Relaxed structures: Fm-3m Cu(111) on P-3m1 SrZn2As2(0001)

3 cells of Cu(111) on 1 of SrZn2As2(0001), with [11-2] along [11-20]; the film is strained by −3.9% and −3.9% in the plane and +2.3% along its normal. The learned potential PET-MAD placed the film on the substrate, for up to three pairs of terminations. DFT then relaxed up to 6 Å on each side of the interface, with the rest of the substrate held and the rest of the film rigid, and the same atoms of each slab alone.

The interface (As8Cu18Sr4Zn8), relaxed in r2SCAN+rVV10:
38
Lattice="4.2022 0 0 -2.1011 3.6392 0 0 0 53.76" pbc="T T F"
Zn 2.1 1.214 7.333
As -0.003 2.425 7.681
Sr 0 0.004 9.787
As 2.101 1.213 11.758
Zn 0 2.426 12.478
Zn 2.101 1.213 14.347
As 0 2.426 15.067
Sr 0 0 17.036
As 2.101 1.213 19.005
Zn 0 2.426 19.725
Zn 2.101 1.213 21.594
As 0 2.426 22.314
Sr 0 0 24.283
As 2.101 1.213 26.252
Zn 0 2.426 26.972
Zn 2.101 1.213 28.84
As 0 2.426 29.548
Sr 4.202 0 31.483
As 2.101 1.212 33.512
Zn -0.001 2.425 34.009
Cu 2.797 0.018 36.063
Cu 0.707 1.216 36.072
Cu 2.791 2.427 36.069
Cu -0.001 0.012 38.146
Cu -0.001 2.438 38.149
Cu 2.102 1.223 38.197
Cu 1.405 0.015 40.269
Cu -0.688 1.233 40.266
Cu 1.403 2.45 40.266
Cu 2.809 0.023 42.379
Cu 0.708 1.236 42.379
Cu -1.393 2.449 42.379
Cu 0.005 0.016 44.458
Cu 2.106 1.229 44.458
Cu 0.005 2.442 44.458
Cu 1.406 0.015 46.544
Cu -0.695 1.228 46.544
Cu 1.407 2.442 46.544

The strained slab of Fm-3m Cu(111) alone (Cu18), relaxed in r2SCAN+rVV10:
18
Lattice="4.2022 0 0 -2.1011 3.6392 0 0 0 24" pbc="T T F"
Cu 2.809 0.014 6.722
Cu 0.708 1.227 6.722
Cu -1.393 2.44 6.722
Cu 0.008 0.014 8.826
Cu 2.109 1.227 8.826
Cu 0.008 2.44 8.826
Cu 1.411 0.018 10.929
Cu -0.69 1.231 10.929
Cu 1.411 2.444 10.929
Cu 2.81 0.013 13.039
Cu 0.709 1.226 13.039
Cu -1.393 2.439 13.039
Cu 0.005 0.006 15.119
Cu 2.106 1.219 15.119
Cu 0.005 2.432 15.119
Cu 1.407 0.005 17.205
Cu -0.695 1.218 17.205
Cu 1.407 2.432 17.205
